Relaxed structures: Fm-3m NaF(100) on F-43m SiC(110)

4 cells of NaF(100) on 3 of SiC(110), with [001] along [001]; the film is strained by +1.5% and −4.3% in the plane and +0.8% along its normal. The learned potential PET-MAD placed the film on the substrate, for up to three pairs of terminations. DFT then relaxed up to 6 Å on each side of the interface, with the rest of the substrate held and the rest of the film rigid, and the same atoms of each slab alone.

The interface (36 C, 32 F, 32 Na and 36 Si atoms), relaxed in r2SCAN+rVV10:
136
Lattice="0 4.3503 0 -9.2285 0 0 0 0 50.4" pbc="T T F"
C -6.155 1.129 7.277
C -3.079 1.129 7.277
C -0.002 1.129 7.277
Si -7.694 1.952 7.514
Si -4.618 1.952 7.514
Si -1.542 1.952 7.514
Si -6.154 0.003 8.746
Si -3.077 0.003 8.746
Si -0.001 0.003 8.746
C -7.692 3.291 8.783
C -4.616 3.291 8.783
C -1.54 3.291 8.783
C -6.154 1.085 10.328
C -3.078 1.085 10.328
C -0.002 1.085 10.328
Si -7.692 2.173 10.354
Si -4.616 2.173 10.354
Si -1.539 2.173 10.354
Si -6.153 0.003 11.868
Si -3.077 0.003 11.868
Si -0.001 0.003 11.868
C -7.692 3.267 11.872
C -4.616 3.267 11.872
C -1.54 3.267 11.872
C -6.152 1.088 13.407
C -3.076 1.088 13.407
C 0 1.088 13.407
Si -7.69 2.175 13.407
Si -4.614 2.175 13.407
Si -1.538 2.175 13.407
Si -6.152 0 14.945
Si -3.076 0 14.945
Si 0 0 14.945
C -7.69 3.263 14.945
C -4.614 3.263 14.945
C -1.538 3.263 14.945
C -6.152 1.088 16.483
C -3.076 1.088 16.483
C 0 1.088 16.483
Si -7.69 2.175 16.483
Si -4.614 2.175 16.483
Si -1.538 2.175 16.483
Si -6.152 0 18.021
Si -3.076 0 18.021
Si 0 0 18.021
C -7.69 3.263 18.021
C -4.614 3.263 18.021
C -1.538 3.263 18.021
C -6.153 1.099 19.551
C -3.073 1.098 19.552
C 0.001 1.093 19.561
Si -7.696 2.185 19.569
Si -4.612 2.182 19.564
Si -1.531 2.186 19.571
Si -3.069 0 21.075
Si 0 0.013 21.11
C -7.692 3.265 21.107
C -4.612 3.262 21.103
C -1.532 3.265 21.109
Si -6.154 4.347 21.069
C -6.151 1.107 22.637
C -3.073 1.119 22.642
C 0 1.11 22.676
Si -7.698 2.177 22.684
Si -4.613 2.169 22.674
Si -1.528 2.191 22.698
Si -6.16 4.114 23.889
Si -3.067 4.137 23.903
Si -9.222 4.258 24.108
C -7.694 3.283 24.166
C -4.609 3.279 24.183
C -1.536 3.308 24.173
F -9.141 0.654 25.633
Na -8.509 2.583 26.567
Na -3.83 2.583 26.697
Na -1.675 0.405 27.045
Na -5.992 0.332 27.065
F -3.835 0.418 27.07
F -6.33 2.502 27.156
F -1.441 2.584 27.242
Na -3.84 0.401 29.344
F -8.467 2.575 29.327
F -6.209 0.374 29.351
F -1.507 0.402 29.394
Na -6.163 2.55 29.363
F -3.874 2.576 29.379
Na -1.563 2.577 29.4
Na -8.48 0.4 29.491
F -8.468 0.398 31.711
Na -6.149 0.39 31.677
F -3.858 0.398 31.678
Na -1.563 0.399 31.693
Na -8.47 2.573 31.69
F -6.175 2.566 31.681
Na -3.861 2.573 31.668
F -1.542 2.574 31.696
Na -8.47 0.397 33.99
F -6.163 0.397 33.99
Na -3.856 0.397 33.99
F -1.549 0.397 33.99
F -8.47 2.572 33.99
Na -6.163 2.572 33.99
F -3.856 2.572 33.99
Na -1.549 2.572 33.99
F -8.47 0.397 36.281
Na -6.163 0.397 36.281
F -3.856 0.397 36.281
Na -1.549 0.397 36.281
Na -8.47 2.572 36.281
F -6.163 2.572 36.281
Na -3.856 2.572 36.281
F -1.549 2.572 36.281
Na -8.47 0.397 38.571
F -6.163 0.397 38.571
Na -3.856 0.397 38.571
F -1.549 0.397 38.571
F -8.47 2.572 38.571
Na -6.163 2.572 38.571
F -3.856 2.572 38.571
Na -1.549 2.572 38.571
F -8.465 0.401 40.871
Na -6.156 0.4 40.878
F -3.85 0.401 40.871
Na -1.542 0.4 40.878
Na -8.463 2.575 40.878
F -6.157 2.576 40.871
Na -3.849 2.575 40.878
F -1.543 2.576 40.871
Na -8.47 0.395 43.164
F -6.163 0.396 43.202
Na -3.856 0.395 43.164
F -1.548 0.396 43.202
F -8.47 2.572 43.202
Na -6.163 2.57 43.164
F -3.856 2.572 43.202
Na -1.549 2.57 43.164

The strained slab of Fm-3m NaF(100) alone (32 F and 32 Na atoms), relaxed in r2SCAN+rVV10:
64
Lattice="0 4.3503 0 -9.2285 0 0 0 0 30.24" pbc="T T F"
F -8.463 0.402 7.063
Na -6.155 0.401 7.08
F -3.848 0.401 7.062
Na -1.541 0.402 7.077
Na -8.464 2.577 7.08
F -6.156 2.576 7.063
Na -3.849 2.576 7.08
F -1.542 2.577 7.063
Na -8.464 0.402 9.374
F -6.156 0.402 9.377
Na -3.847 0.402 9.371
F -1.542 0.402 9.377
F -8.463 2.577 9.378
Na -6.158 2.577 9.374
F -3.849 2.577 9.377
Na -1.543 2.577 9.373
F -8.463 0.403 11.68
Na -6.155 0.403 11.68
F -3.848 0.402 11.679
Na -1.542 0.404 11.68
Na -8.464 2.578 11.682
F -6.156 2.578 11.681
Na -3.849 2.576 11.681
F -1.541 2.578 11.68
Na -8.46 0.404 13.982
F -6.153 0.404 13.982
Na -3.846 0.404 13.982
F -1.539 0.404 13.982
F -8.46 2.579 13.982
Na -6.153 2.579 13.982
F -3.846 2.579 13.982
Na -1.539 2.579 13.982
F -8.46 0.404 16.273
Na -6.153 0.404 16.273
F -3.846 0.404 16.273
Na -1.539 0.404 16.273
Na -8.46 2.579 16.273
F -6.153 2.579 16.273
Na -3.846 2.579 16.273
F -1.539 2.579 16.273
Na -8.46 0.404 18.564
F -6.153 0.404 18.564
Na -3.846 0.404 18.564
F -1.539 0.404 18.564
F -8.46 2.579 18.564
Na -6.153 2.579 18.564
F -3.846 2.579 18.564
Na -1.539 2.579 18.564
F -8.455 0.408 20.863
Na -6.146 0.406 20.87
F -3.841 0.408 20.863
Na -1.532 0.406 20.87
Na -8.454 2.581 20.87
F -6.148 2.583 20.863
Na -3.839 2.581 20.87
F -1.534 2.583 20.863
Na -8.461 0.402 23.156
F -6.153 0.403 23.194
Na -3.846 0.402 23.156
F -1.539 0.403 23.194
F -8.46 2.578 23.194
Na -6.154 2.577 23.156
F -3.846 2.578 23.194
Na -1.539 2.577 23.156
